Relaxed point defects in ZnInAsSe (Pmn21)

Each is one defect in a periodic cell, named by the atoms that it adds and removes. Nearby atoms may have rearranged, and its site needn't be the most stable one. Unless it was free, the lattice is the bulk crystal's, which may come from another functional.

One Se vacancy (As12In12Se11Zn12, charge +2), relaxed in r2SCAN:
47
Lattice="0 8.3463 -5.8651 0 8.3463 5.8651 12.5634 0 0" pbc="T T T"
Se 2.106 9.287 -4.46
Se 6.28 9.281 -4.477
Se 10.456 9.287 -4.459
In 6.279 11.52 -3.027
Zn 2.096 7.334 -2.922
Zn 6.282 7.347 -2.933
Zn 10.472 7.333 -2.921
In 2.154 11.503 -2.911
In 10.406 11.501 -2.908
Se 0.002 7.386 -1.577
Se 4.183 7.41 -1.559
Se 8.382 7.407 -1.559
As 0 3.002 -1.486
As 12.562 11.246 -1.473
As 4.237 2.977 -1.421
As 8.331 2.978 -1.421
As 4.241 11.319 -1.429
As 8.317 11.318 -1.429
In 0.004 5.214 -0.064
In 4.215 5.192 -0.06
In 8.365 5.191 -0.056
Zn 4.202 1.042 0.009
Zn 8.356 1.042 0.01
Zn -0.001 9.285 -0.027
Zn 4.211 9.349 -0.029
Zn 8.342 9.348 -0.03
In 4.231 13.505 -0.043
In 8.341 13.505 -0.045
In 0.005 13.14 0.239
Zn 12.562 1.451 0.312
Se 2.098 9.325 1.359
Se 6.278 9.273 1.38
Se 10.458 9.325 1.356
As 2.095 5.311 1.477
As 10.481 5.313 1.486
As 6.287 5.397 1.488
As 2.144 13.724 1.502
As 6.285 13.728 1.513
As 10.426 13.725 1.5
Zn 2.632 7.33 2.584
Zn 9.936 7.334 2.588
Zn 6.284 7.346 2.929
In 2.165 11.509 2.938
In 6.284 11.497 2.855
In 10.4 11.509 2.934
Se 4.245 7.417 4.358
Se 8.322 7.417 4.359

One Se vacancy (As12In12Se11Zn12, charge -2), relaxed in r2SCAN:
47
Lattice="0 8.3463 -5.8651 0 8.3463 5.8651 12.5634 0 0" pbc="T T T"
Se 2.081 9.191 -4.524
Se 10.418 9.341 -4.486
Se 6.283 9.314 -4.45
Zn 2.163 7.295 -2.975
Zn 10.537 7.317 -3.046
In 2.058 11.338 -3.006
Zn 6.326 7.325 -2.925
In 6.26 11.494 -2.872
In 10.559 11.539 -2.929
Se 8.442 7.392 -1.553
As 8.51 3.086 -1.459
Se 0.03 7.415 -1.549
Se 4.228 7.387 -1.506
As 4.175 2.929 -1.446
As 12.509 2.905 -1.389
As 4.137 11.291 -1.372
As 8.408 11.388 -1.42
As 0.056 11.434 -1.342
In 0.367 14.111 -0.641
Zn 8.351 1.091 -0.014
In 4.192 5.136 -0.039
In 12.529 5.177 0
Zn 0.024 9.381 0.004
Zn 8.379 9.385 -0.047
In 8.466 13.607 0.009
Zn 4.159 0.98 0.056
In 8.462 5.231 0.079
Zn 4.115 9.32 0.081
In 4.188 13.491 0.077
As 10.759 13.839 1.221
Se 6.283 9.29 1.401
Se 10.44 9.339 1.364
As 2.105 5.266 1.506
As 6.277 5.33 1.519
As 2.028 13.652 1.501
As 6.341 13.688 1.534
Se 2.024 9.084 1.556
As 10.527 5.54 1.684
In 10.602 11.67 2.734
Zn 6.22 7.318 2.925
In 2.023 11.431 2.896
In 6.33 11.5 2.973
Zn 10.558 7.593 3.223
Zn 1.963 6.978 3.254
Se 8.245 7.462 4.338
Se 4.205 7.345 4.383
Zn 11.658 8.911 4.985

One Se vacancy (As12In12Se11Zn12, charge +1, atomic moments summing to 0.5 μB), relaxed in r2SCAN:
47
Lattice="0 8.3463 -5.8651 0 8.3463 5.8651 12.5634 0 0" pbc="T T T"
Se 6.282 9.276 -4.47
Se 2.115 9.258 -4.449
Se 10.447 9.261 -4.446
In 6.274 11.506 -2.982
Zn 2.11 7.269 -2.933
Zn 6.287 7.322 -2.919
Zn 10.462 7.267 -2.937
In 2.09 11.463 -2.886
In 10.462 11.465 -2.883
Se 0.002 7.403 -1.565
As 4.192 2.972 -1.45
As 12.562 2.987 -1.455
Se 4.184 7.395 -1.544
Se 8.386 7.392 -1.542
As 8.377 2.972 -1.449
As 4.212 11.33 -1.416
As 8.337 11.328 -1.419
As 12.559 11.337 -1.374
In 0.012 13.748 -0.242
In 0.002 5.224 -0.057
In 4.206 5.167 -0.052
Zn 4.199 1.044 0.002
Zn 8.361 1.041 -0.001
In 8.369 5.165 -0.047
Zn 12.562 9.325 -0.02
Zn 4.2 9.352 -0.025
Zn 8.353 9.352 -0.026
In 4.189 13.503 0.023
In 8.387 13.503 0.017
Zn 12.561 1.384 0.313
Se 2.094 9.291 1.381
Se 6.277 9.267 1.385
Se 10.464 9.289 1.38
As 10.533 13.708 1.448
As 2.093 5.286 1.493
As 10.479 5.287 1.499
As 6.284 5.369 1.495
As 2.042 13.705 1.458
As 6.289 13.709 1.522
Zn 2.571 7.297 2.646
Zn 10.005 7.3 2.656
Zn 6.28 7.33 2.929
In 2.105 11.521 2.886
In 6.284 11.487 2.885
In 10.459 11.526 2.88
Se 4.246 7.399 4.37
Se 8.319 7.398 4.367

One Se vacancy (As12In12Se11Zn12, charge -1, atomic moments summing to 0.6 μB), relaxed in r2SCAN:
47
Lattice="0 8.3463 -5.8651 0 8.3463 5.8651 12.5634 0 0" pbc="T T T"
Se 2.034 9.244 -4.524
Se 10.42 9.27 -4.496
Se 6.248 9.3 -4.448
Zn 2.136 7.343 -2.98
Zn 10.466 7.315 -2.967
In 10.557 11.49 -2.965
Zn 6.293 7.324 -2.918
In 2.062 11.364 -2.943
In 6.307 11.503 -2.909
Se 0.005 7.395 -1.551
As 4.163 2.963 -1.46
Se 4.201 7.395 -1.513
Se 8.394 7.403 -1.522
As 12.532 2.83 -1.37
As 8.448 3.037 -1.398
As 4.188 11.337 -1.416
As 8.428 11.342 -1.422
As 0.017 11.449 -1.335
In 12.532 14.041 -0.384
Zn 12.506 9.373 -0.051
Zn 8.322 1.046 0.023
In 4.202 5.145 -0.034
In 12.516 5.149 -0.026
Zn 4.218 9.373 -0.001
Zn 8.401 9.371 0.005
In 4.124 13.504 0.049
In 8.386 13.542 0.017
Zn 4.118 1.052 0.069
In 8.452 5.227 0.067
Se 2.089 9.286 1.38
Se 6.308 9.301 1.415
Se 10.475 9.267 1.43
As 10.552 13.737 1.429
As 2.09 5.26 1.503
As 6.291 5.353 1.52
As 1.96 13.729 1.457
As 6.267 13.7 1.524
As 10.53 5.482 1.661
Zn 2.565 7.284 2.656
Zn 6.333 7.329 2.933
In 2.011 11.534 2.902
In 10.544 11.553 2.853
In 6.32 11.518 2.966
Zn 10.652 7.465 3.239
Se 4.266 7.4 4.377
Se 8.355 7.42 4.363
Zn 11.842 8.778 5.109

One Se vacancy (As12In12Se11Zn12, charge -3, atomic moments summing to 0.5 μB), loosely relaxed in r2SCAN:
47
Lattice="0 8.3463 -5.8651 0 8.3463 5.8651 12.5634 0 0" pbc="T T T"
Se 2.099 9.223 -4.515
Se 10.462 9.287 -4.528
Se 6.28 9.317 -4.43
Zn 2.128 7.284 -2.997
Zn 10.517 7.284 -3.035
In 2.056 11.379 -3.003
In 10.575 11.479 -2.963
Zn 6.302 7.316 -2.912
In 6.284 11.509 -2.855
As 4.148 2.97 -1.46
Se 4.205 7.389 -1.509
Se 8.422 7.397 -1.541
Se 0.02 7.462 -1.546
As 12.543 2.853 -1.374
As 8.464 3.044 -1.427
As 4.148 11.323 -1.378
As 8.437 11.368 -1.407
As 0.047 11.448 -1.346
In 0.17 14.215 -0.843
In 12.554 5.179 -0.056
Zn 4.16 1.017 0.037
Zn 8.36 1.059 0.021
In 4.165 5.149 -0.003
Zn 0.013 9.408 0.008
Zn 8.431 9.377 -0.006
In 8.466 5.218 0.067
Zn 4.129 9.345 0.06
In 4.137 13.525 0.08
In 8.476 13.577 0.052
As 10.749 13.762 1.292
Se 6.299 9.282 1.403
Se 10.468 9.273 1.434
As 1.918 13.697 1.404
As 2.089 5.338 1.543
As 6.288 5.338 1.519
Se 2.06 9.152 1.515
As 6.312 13.686 1.531
As 10.54 5.482 1.65
In 10.577 11.615 2.816
Zn 6.255 7.312 2.947
In 1.999 11.5 2.855
In 6.311 11.5 2.974
Zn 1.951 7.141 3.28
Zn 10.602 7.419 3.296
Se 4.238 7.376 4.381
Se 8.276 7.435 4.367
Zn 11.87 8.816 4.914

One As vacancy (As11In12Se12Zn12, charge +3), relaxed in r2SCAN:
47
Lattice="0 8.3463 -5.8651 0 8.3463 5.8651 12.5634 0 0" pbc="T T T"
Se 2.079 9.244 -4.492
Se 10.48 9.243 -4.497
Se 6.279 9.276 -4.475
In 2.513 11.516 -3.296
In 10.047 11.515 -3.297
Zn 6.282 7.319 -2.98
In 6.279 11.473 -2.957
Zn 2.161 7.325 -2.898
Zn 10.4 7.326 -2.898
Se 4.223 7.406 -1.556
Se 8.339 7.405 -1.554
Se 12.562 7.412 -1.59
As 12.56 2.992 -1.467
As 4.196 2.984 -1.422
As 8.358 2.981 -1.423
As 4.174 11.316 -1.373
As 8.386 11.317 -1.375
In 0.001 5.157 -0.08
In 4.228 5.207 -0.061
In 8.328 5.203 -0.061
In 4.24 13.595 -0.094
In 8.321 13.596 -0.094
Zn 4.218 1.011 -0.02
Zn 8.337 1.008 -0.02
Zn 12.561 1.071 -0.036
Zn 4.211 9.292 -0.011
Zn 8.35 9.294 -0.014
In 12.56 14.056 0.344
Zn 0 8.812 0.355
Se 2.115 9.282 1.397
Se 6.281 9.296 1.364
Se 10.445 9.28 1.396
As 6.278 5.35 1.526
As 2.075 5.436 1.467
As 10.485 5.431 1.462
As 2.203 13.696 1.526
As 6.28 13.691 1.491
As 10.356 13.694 1.528
Zn 6.283 7.351 2.878
In 2.109 11.492 2.931
In 6.277 11.49 2.893
In 10.446 11.488 2.931
Zn 2.154 7.347 2.977
Zn 10.413 7.34 2.973
Se 4.22 7.438 4.299
Se 8.345 7.437 4.297
Se -0.001 7.456 4.28

One As vacancy (As11In12Se12Zn12, charge -3), loosely relaxed in r2SCAN:
47
Lattice="0 8.3463 -5.8651 0 8.3463 5.8651 12.5634 0 0" pbc="T T T"
Se 6.281 9.282 -4.488
Se 10.479 9.349 -4.423
Se 2.083 9.358 -4.423
Zn 2.072 7.289 -3.053
Zn 10.526 7.284 -3.053
In 6.274 11.525 -2.983
Zn 6.288 7.345 -2.865
In 1.73 11.4 -2.312
In 10.825 11.37 -2.286
Se 0.016 7.322 -1.578
Se 4.149 7.399 -1.522
Se 8.427 7.392 -1.522
As 4.138 3 -1.438
As 8.416 2.998 -1.438
As 12.559 3.022 -1.418
As 4.232 11.356 -1.425
As 8.315 11.351 -1.419
Zn 12.561 9.723 -0.888
In 0 13.339 -0.597
Zn 4.117 1.01 -0.007
Zn 8.44 1.011 -0.002
Zn 12.561 1.06 0.043
Zn 4.187 9.413 0.015
Zn 8.353 9.401 0.019
In 4.161 13.528 0.017
In 8.399 13.523 0.016
In 4.081 5.177 0.05
In 8.49 5.169 0.053
In 12.558 5.181 0.088
Se 2.013 9.345 1.239
Se 10.526 9.328 1.249
Se 6.266 9.28 1.449
As 1.944 13.683 1.369
As 10.612 13.672 1.37
As 6.284 5.372 1.459
As 6.282 13.748 1.536
As 2.055 5.2 1.697
As 10.509 5.179 1.717
Zn 2.024 7.379 2.79
Zn 10.533 7.367 2.795
In 2.05 11.509 2.828
In 10.504 11.495 2.827
In 6.277 11.53 2.946
Zn 6.281 7.302 2.967
Se 4.158 7.408 4.302
Se 8.401 7.406 4.31
Se 12.56 7.571 4.263

One As vacancy (As11In12Se12Zn12, charge +1), relaxed in r2SCAN:
47
Lattice="0 8.3463 -5.8651 0 8.3463 5.8651 12.5634 0 0" pbc="T T T"
Se 6.284 9.304 -4.471
Se 2.045 9.401 -4.385
Se 10.513 9.398 -4.383
Zn 2.056 7.302 -3.064
Zn 10.476 7.301 -3.055
In 6.284 11.517 -2.975
Zn 6.278 7.342 -2.935
In 10.535 11.65 -2.85
In 2.03 11.659 -2.853
Se 4.14 7.364 -1.607
Se 8.407 7.363 -1.59
Se 12.552 7.367 -1.593
As 0 2.95 -1.436
As 4.165 2.999 -1.446
As 8.396 2.993 -1.449
As 4.172 11.35 -1.391
As 8.392 11.356 -1.392
In 12.556 13.192 -0.511
Zn 4.197 9.307 -0.073
Zn 8.371 9.317 -0.072
Zn 0 1.004 0.039
Zn 4.163 1.063 0.026
Zn 8.405 1.059 0.024
In 12.556 5.136 -0.039
In 4.192 5.182 -0.019
In 8.357 5.173 -0.018
In 4.18 13.562 0.015
In 8.379 13.563 0.021
Zn 0.007 8.823 0.316
Se 6.281 9.281 1.35
As 1.942 13.671 1.324
As 10.614 13.672 1.334
Se 2.114 9.32 1.378
Se 10.459 9.314 1.375
As 2.068 5.443 1.507
As 6.277 5.402 1.529
As 10.481 5.428 1.51
As 6.278 13.714 1.525
In 6.28 11.49 2.9
In 2.072 11.584 2.882
In 10.492 11.575 2.882
Zn 2.094 7.393 2.976
Zn 6.286 7.383 2.96
Zn 10.477 7.386 2.972
Se 0.004 7.416 4.332
Se 4.182 7.443 4.352
Se 8.387 7.44 4.353

One As vacancy (As11In12Se12Zn12, charge -1), relaxed in r2SCAN:
47
Lattice="0 8.3463 -5.8651 0 8.3463 5.8651 12.5634 0 0" pbc="T T T"
Se 2.14 9.192 -4.595
Se 6.311 9.29 -4.489
Se 10.527 9.479 -4.342
Zn 2.094 7.242 -3.103
Zn 6.269 7.318 -2.962
Zn 10.396 7.478 -2.942
In 1.596 11.25 -2.881
In 6.314 11.489 -2.919
In 11.166 11.825 -2.491
Se 4.146 7.334 -1.596
Se 0.015 7.428 -1.601
As 4.04 11.3 -1.564
As 4.169 2.998 -1.46
Se 8.342 7.394 -1.497
As 8.578 11.4 -1.524
As 0.002 3.005 -1.398
As 8.371 2.974 -1.432
In 12.226 13.468 -0.288
Zn 4.226 0.991 -0.07
Zn 4.225 9.368 -0.131
Zn 8.346 9.459 -0.099
In 4.087 13.46 -0.085
Zn 12.529 1.015 0.041
In 8.427 5.142 0.035
In 0.053 5.22 -0.004
In 4.164 5.157 0.033
In 8.349 13.523 -0.018
Zn 8.481 1.039 0.061
Zn 0.034 8.935 0.257
Se 6.281 9.305 1.346
Se 10.483 9.399 1.346
As 1.875 13.618 1.301
Se 2.141 9.287 1.371
As 6.2 13.705 1.447
As 6.303 5.356 1.516
As 2.092 5.252 1.602
As 10.543 5.375 1.556
As 10.396 13.827 1.568
Zn 2.096 7.292 2.904
Zn 6.339 7.345 2.915
Zn 10.495 7.402 2.877
In 2.05 11.546 2.88
In 6.273 11.522 2.885
In 10.485 11.619 2.94
Se 4.222 7.379 4.276
Se 8.422 7.445 4.332
Se 12.556 7.511 4.275

One As vacancy (As11In12Se12Zn12, charge -2, atomic moments summing to 0.6 μB), loosely relaxed in r2SCAN:
47
Lattice="0 8.3463 -5.8651 0 8.3463 5.8651 12.5634 0 0" pbc="T T T"
Se 6.278 9.279 -4.485
Se 2.084 9.296 -4.447
Se 10.501 9.416 -4.377
Zn 2.034 7.239 -3.065
Zn 10.47 7.354 -3.013
In 6.294 11.509 -2.972
Zn 6.245 7.333 -2.881
In 1.698 11.202 -2.386
In 10.868 11.614 -2.412
Se 12.561 7.336 -1.58
As 8.408 2.993 -1.452
Se 4.108 7.329 -1.522
Se 8.383 7.415 -1.527
As 4.142 2.993 -1.446
As 12.558 3.02 -1.422
As 4.202 11.307 -1.443
As 8.388 11.387 -1.434
Zn 0.235 9.607 -0.61
In 12.439 13.39 -0.494
Zn 4.146 1.006 -0.02
Zn 8.446 1.039 0.027
Zn 12.548 1.067 0.048
In 8.431 5.179 0.008
Zn 4.225 9.354 -0.015
Zn 8.4 9.428 -0.013
In 4.147 13.5 -0.027
In 8.375 13.562 0.007
In 4.061 5.123 0.102
In 12.56 5.185 0.068
Se 10.623 9.403 1.176
Se 2.08 9.282 1.288
As 1.931 13.634 1.328
Se 6.307 9.277 1.417
As 10.543 13.735 1.427
As 6.274 5.367 1.482
As 6.249 13.74 1.512
As 10.473 5.308 1.623
As 2.002 5.124 1.751
Zn 10.543 7.446 2.776
In 2.051 11.493 2.835
In 10.504 11.529 2.834
Zn 2.027 7.303 2.85
In 6.274 11.522 2.921
Zn 6.306 7.317 2.961
Se 4.17 7.399 4.299
Se 8.428 7.45 4.305
Se 12.544 7.564 4.274

One As vacancy (As11In12Se12Zn12, charge -4, atomic moments summing to 0.5 μB), relaxed in r2SCAN:
47
Lattice="0 8.3463 -5.8651 0 8.3463 5.8651 12.5634 0 0" pbc="T T T"
Se 2.093 9.306 -4.474
Se 6.275 9.31 -4.497
Se 10.463 9.304 -4.483
Zn 2.07 7.317 -3.006
Zn 10.516 7.317 -3.012
Zn 6.281 7.352 -2.933
In 6.273 11.528 -2.894
In 1.547 11.382 -2.445
In 11.004 11.362 -2.433
Se 0.009 7.428 -1.549
Se 4.182 7.425 -1.538
Se 8.385 7.421 -1.543
As 4.105 11.353 -1.498
As 8.442 11.362 -1.495
As 4.161 3.002 -1.422
As 8.4 3.008 -1.423
As 12.56 3.013 -1.404
Zn 12.55 9.846 -0.649
In 0.01 13.162 -0.458
Zn 4.129 0.995 -0.016
Zn 8.417 1 -0.018
Zn 12.561 1.001 -0.003
In 4.097 5.204 0.036
In 8.475 5.205 0.042
In 12.561 5.238 0.032
Zn 4.188 9.449 -0.006
Zn 8.372 9.447 -0.01
In 4.133 13.487 0.004
In 8.433 13.492 0.006
Se 2.076 9.325 1.318
Se 10.479 9.316 1.326
Se 6.279 9.296 1.421
As 1.97 13.698 1.439
As 10.598 13.697 1.432
As 6.283 5.353 1.471
As 6.283 13.725 1.497
As 2.059 5.227 1.636
As 10.507 5.222 1.651
Zn 2.022 7.348 2.824
Zn 10.529 7.346 2.836
Zn 6.275 7.298 2.942
In 2.065 11.507 2.863
In 6.28 11.533 2.94
In 10.495 11.507 2.858
Se 4.173 7.386 4.306
Se 8.378 7.386 4.31
Se 12.56 7.465 4.293

One Zn vacancy (As12In12Se12Zn11, charge -2), relaxed in r2SCAN:
47
Lattice="0 8.3463 -5.8651 0 8.3463 5.8651 12.5634 0 0" pbc="T T T"
Se 2.112 9.287 -4.51
Se 6.282 9.3 -4.49
Se 10.454 9.293 -4.511
Zn 2.114 7.399 -2.988
Zn 10.464 7.402 -2.992
In 2.094 11.436 -3.021
In 10.47 11.441 -3.021
Zn 6.283 7.35 -2.946
In 6.282 11.496 -2.939
Se 0.004 7.413 -1.565
As 4.165 2.983 -1.458
As 8.396 2.986 -1.457
Se 4.201 7.4 -1.539
Se 8.366 7.402 -1.545
As 0 11.359 -1.448
As 4.172 11.352 -1.425
As 8.392 11.354 -1.424
As 12.559 2.746 -1.303
In 0.002 5.095 -0.14
In 0.005 13.635 -0.12
Zn 4.154 1.027 0.026
Zn 8.41 1.029 0.026
In 4.171 5.17 -0.022
In 8.398 5.174 -0.023
Zn 4.179 9.366 -0.017
Zn 8.387 9.365 -0.019
Zn 12.562 9.374 -0.036
In 4.164 13.559 -0.016
In 8.406 13.559 -0.014
Se 2.095 9.29 1.372
Se 6.283 9.289 1.383
Se 10.471 9.289 1.374
As 2.063 5.347 1.482
As 6.285 5.352 1.499
As 10.504 5.352 1.483
As 2.067 13.716 1.507
As 6.285 13.72 1.496
As 10.505 13.717 1.504
Zn 1.998 7.314 2.919
Zn 6.284 7.326 2.93
Zn 10.572 7.314 2.932
In 1.975 11.513 2.941
In 6.281 11.513 2.914
In 10.583 11.515 2.938
Se 4.176 7.411 4.3
Se 8.394 7.411 4.302
Se 0.008 7.516 4.34

One In vacancy (As12In11Se12Zn12, charge -3), loosely relaxed in r2SCAN:
47
Lattice="0 8.3463 -5.8651 0 8.3463 5.8651 12.5634 0 0" pbc="T T T"
Se 2.075 9.271 -4.469
Se 6.279 9.302 -4.489
Se 10.483 9.276 -4.469
Zn 2.06 7.153 -3.049
Zn 10.505 7.166 -3.048
Zn 6.282 7.296 -2.966
In 1.948 11.456 -2.862
In 6.277 11.506 -2.906
In 10.614 11.462 -2.862
Se 4.179 7.383 -1.567
Se 8.385 7.384 -1.569
As 4.149 2.991 -1.456
As 8.409 2.996 -1.459
Se 0 7.422 -1.546
As 12.56 2.991 -1.423
As 4.157 11.358 -1.42
As 8.4 11.363 -1.425
As 0 11.649 -1.18
Zn -0.001 0.948 -0.099
Zn 12.558 9.482 -0.131
Zn 4.141 1.008 -0.023
Zn 8.415 1.014 -0.023
In 0 5.208 -0.027
In 4.159 5.181 -0.014
In 8.406 5.184 -0.012
Zn 4.157 9.364 -0.027
Zn 8.396 9.369 -0.033
In 4.016 13.538 0.098
In 8.552 13.538 0.096
As 1.697 13.664 1.275
As 10.866 13.676 1.277
Se 2.089 9.296 1.381
Se 6.279 9.272 1.39
Se 10.467 9.3 1.376
As 6.284 13.693 1.449
As 2.086 5.335 1.539
As 10.478 5.344 1.54
As 6.281 5.351 1.5
In 2.049 11.615 2.828
In 10.509 11.621 2.824
Zn 1.972 7.357 2.935
Zn 10.578 7.366 2.938
In 6.278 11.518 2.912
Zn 6.28 7.315 2.958
Se 4.162 7.389 4.316
Se 8.397 7.392 4.321
Se 12.557 7.326 4.362

One In vacancy (As12In11Se12Zn12, charge -2, atomic moments summing to 0.6 μB), relaxed in r2SCAN:
47
Lattice="0 8.3463 -5.8651 0 8.3463 5.8651 12.5634 0 0" pbc="T T T"
Se 2.083 9.276 -4.492
Se 6.283 9.298 -4.494
Se 10.489 9.293 -4.455
Zn 10.471 7.224 -3.013
Zn 2.014 7.268 -3.009
Zn 6.275 7.298 -2.976
In 1.942 11.455 -2.879
In 6.294 11.506 -2.93
In 10.63 11.493 -2.854
Se 4.157 7.383 -1.591
Se 8.36 7.396 -1.565
As 4.155 2.994 -1.465
As 8.395 2.985 -1.455
Se 12.539 7.425 -1.537
As 4.158 11.325 -1.454
As 12.536 2.975 -1.403
As 8.415 11.355 -1.429
As 0.03 11.65 -1.17
Zn 12.554 0.926 -0.091
Zn 12.561 9.486 -0.136
Zn 4.157 1.001 -0.034
Zn 8.426 1.007 -0.011
In 0 5.202 -0.022
In 4.155 5.187 -0.021
In 8.404 5.183 -0.023
Zn 4.162 9.36 -0.021
Zn 8.396 9.37 -0.019
In 4.05 13.52 -0.01
In 8.547 13.545 0.04
Se 2.085 9.271 1.364
Se 6.277 9.265 1.385
Se 10.471 9.305 1.374
As 1.814 13.665 1.38
As 6.278 13.696 1.434
As 10.81 13.707 1.354
As 2.086 5.335 1.54
As 6.281 5.36 1.497
As 10.477 5.353 1.54
In 10.499 11.596 2.836
Zn 1.953 7.344 2.94
Zn 10.606 7.372 2.936
In 2.02 11.516 2.856
In 6.28 11.512 2.889
Zn 6.289 7.315 2.963
Se 4.156 7.388 4.3
Se 8.414 7.398 4.314
Se 12.562 7.307 4.381

One interstitial Se atom (As12In12Se13Zn12, charge -2), loosely relaxed in r2SCAN:
49
Lattice="0 8.3463 -5.8651 0 8.3463 5.8651 12.5634 0 0" pbc="T T T"
Se 11.01 9.433 -4.709
Se 5.721 9.458 -4.723
Se 2.094 9.374 -4.427
Se 8.364 8.693 -3.498
Zn 10.353 7.443 -3.015
Zn 6.362 7.475 -3.041
Zn 2.096 7.419 -2.881
In 6.182 11.314 -2.937
In 10.576 11.293 -2.931
In 2.093 11.567 -2.92
As 0.105 3.127 -1.593
As 4.088 3.135 -1.604
Se 4.242 7.464 -1.549
Se 12.52 7.458 -1.548
As 8.376 11.223 -1.449
As 8.38 2.887 -1.308
As 0.047 11.364 -1.315
As 4.145 11.372 -1.319
Se 8.424 7.008 -1.038
Zn 0.322 1.181 -0.223
Zn 3.851 1.187 -0.243
In 4.244 5.225 -0.049
In 12.519 5.225 -0.047
Zn 8.381 9.203 -0.012
Zn 0.014 9.359 0.046
Zn 4.187 9.369 0.043
In 8.381 13.438 -0.048
In 4.258 13.641 -0.027
In 12.502 13.639 -0.033
Zn 8.333 0.892 0.07
In 8.396 4.919 0.368
As 2.1 5.366 1.442
Se 2.101 9.302 1.417
Se 6.286 9.312 1.43
Se 10.475 9.31 1.431
As 2.097 13.943 1.376
As 6.323 13.739 1.534
As 10.438 13.728 1.532
As 10.587 5.243 1.696
As 6.191 5.258 1.676
In 2.092 11.711 2.653
Zn 2.098 7.296 2.882
Zn 6.294 7.338 2.919
Zn 10.468 7.338 2.921
In 6.333 11.532 2.962
In 10.431 11.523 2.963
Se 8.376 7.344 4.313
Se 0.041 7.464 4.259
Se 4.155 7.462 4.257

One interstitial Se atom (As12In12Se13Zn12, charge -1, atomic moments summing to 0.7 μB), relaxed in r2SCAN:
49
Lattice="0 8.3463 -5.8651 0 8.3463 5.8651 12.5634 0 0" pbc="T T T"
Se 5.824 9.393 -4.603
Se 2.124 9.325 -4.47
Se 11.432 9.38 -4.073
Se 8.725 8.87 -3.902
Zn 6.611 7.507 -3.059
In 6.21 11.421 -2.928
In 2.091 11.501 -2.904
Zn 10.405 7.31 -2.85
Zn 2.138 7.409 -2.839
In 10.55 11.497 -2.805
Se 4.276 7.454 -1.555
As 0.015 3.052 -1.525
As 4.115 3.071 -1.546
Se 0.027 7.353 -1.45
As 8.332 2.956 -1.444
As 8.353 11.284 -1.411
As 0.067 11.417 -1.257
As 4.163 11.361 -1.328
Se 8.383 7.188 -1.229
Zn 7.942 0.945 -0.208
Zn 0.177 1.076 -0.199
Zn 3.937 1.09 -0.199
In 4.168 5.229 -0.085
In 12.557 5.15 0.024
Zn 0.002 9.348 0.009
Zn 4.178 9.344 0.018
Zn 8.357 9.302 0.02
In 8.344 13.502 -0.028
In 4.194 13.627 -0.028
In 12.56 13.639 0.062
In 8.338 5.003 0.182
Se 2.082 9.289 1.397
Se 6.264 9.317 1.413
Se 10.461 9.291 1.404
As 2.103 5.322 1.505
As 10.428 13.735 1.528
As 6.282 13.807 1.51
As 2.116 13.867 1.503
As 6.179 5.282 1.559
As 10.49 5.285 1.591
In 2.064 11.602 2.766
Zn 2.048 7.307 2.876
Zn 6.237 7.316 2.858
Zn 10.43 7.327 2.897
In 10.434 11.509 2.892
In 6.265 11.58 2.874
Se 8.303 7.322 4.229
Se 4.13 7.427 4.241
Se 12.542 7.41 4.273

One interstitial As atom (As13In12Se12Zn12, charge +1), relaxed in r2SCAN:
49
Lattice="0 8.3463 -5.8651 0 8.3463 5.8651 12.5634 0 0" pbc="T T T"
Se 2.174 9.311 -4.414
Se 5.919 9.521 -4.379
Se 10.985 9.099 -4.306
Zn 6.3 7.435 -2.959
In 10.422 11.442 -3.009
Zn 2.101 7.366 -2.872
In 2.066 11.529 -2.909
Zn 10.607 7.193 -2.81
In 6.153 11.732 -2.793
Se 8.407 7.563 -1.62
As 4.089 3.107 -1.473
As 8.159 3.265 -1.53
Se 4.221 7.484 -1.547
As 12.56 2.925 -1.412
Se 0.072 7.369 -1.429
As 8.344 11.326 -1.434
As 12.502 11.328 -1.426
As 4.092 11.431 -1.288
Zn 0.253 0.939 -0.058
Zn 4.046 1.12 -0.129
Zn 9.172 0.33 0.033
In 0.054 5.119 -0.01
In 4.186 5.276 -0.025
In 8.338 5.428 -0.046
Zn 4.174 9.394 0.024
Zn 8.372 9.412 0.026
Zn 12.557 9.38 0.016
In 8.409 13.474 0.001
In 12.52 13.503 0.002
In 4.103 13.68 0.012
As 8.001 2.229 0.683
As 10.481 5.288 1.428
Se 10.458 9.248 1.395
Se 2.079 9.298 1.396
Se 6.274 9.363 1.394
As 6.268 13.862 1.431
As 2.115 5.354 1.525
As 6.253 5.493 1.526
As 2.025 13.789 1.536
As 10.45 13.614 1.601
Zn 10.59 7.237 2.832
In 2.011 11.542 2.842
In 6.071 11.634 2.766
Zn 2.084 7.335 2.902
Zn 6.222 7.451 2.938
In 10.438 11.378 2.985
Se 8.478 7.24 4.186
Se 0.026 7.346 4.306
Se 4.153 7.49 4.303

One interstitial As atom (As13In12Se12Zn12, charge +3), relaxed in r2SCAN:
49
Lattice="0 8.3463 -5.8651 0 8.3463 5.8651 12.5634 0 0" pbc="T T T"
Se 2.102 9.281 -4.488
Se 6.266 9.283 -4.488
Se 10.469 9.233 -4.444
In 2.124 11.473 -2.977
In 6.249 11.471 -2.972
Zn 2.123 7.365 -2.927
Zn 6.257 7.359 -2.942
Zn 10.47 7.196 -2.818
In 10.473 11.447 -2.708
Se 4.194 7.432 -1.553
Se 0.015 7.46 -1.558
Se 8.358 7.457 -1.557
As 0.012 3.013 -1.464
As 8.355 3.015 -1.464
As 4.191 2.969 -1.374
As 0.085 11.335 -1.378
As 4.184 11.315 -1.414
As 8.294 11.33 -1.383
In 4.19 5.23 -0.072
In 4.18 13.536 -0.061
Zn 0.083 0.929 -0.034
Zn 8.292 0.929 -0.023
Zn 4.185 0.963 0.004
As 10.459 3.149 -0.041
In 0.151 5.331 -0.02
In 8.221 5.335 -0.016
Zn 0.038 9.372 0.021
Zn 4.191 9.351 -0.006
Zn 8.345 9.37 0.023
In 8.336 13.549 -0.037
In 0.042 13.552 -0.025
Se 10.474 9.217 1.342
Se 2.105 9.269 1.399
Se 6.275 9.266 1.402
As 10.465 13.755 1.432
As 10.472 5.28 1.498
As 2.167 5.36 1.546
As 2.106 13.759 1.513
As 6.267 13.756 1.494
As 6.209 5.36 1.555
In 10.469 11.493 2.688
In 2.243 11.511 2.786
In 6.125 11.517 2.775
Zn 2.122 7.342 2.935
Zn 6.244 7.344 2.942
Zn 10.468 7.405 2.988
Se 0.005 7.379 4.274
Se 4.181 7.406 4.326
Se 8.37 7.386 4.274
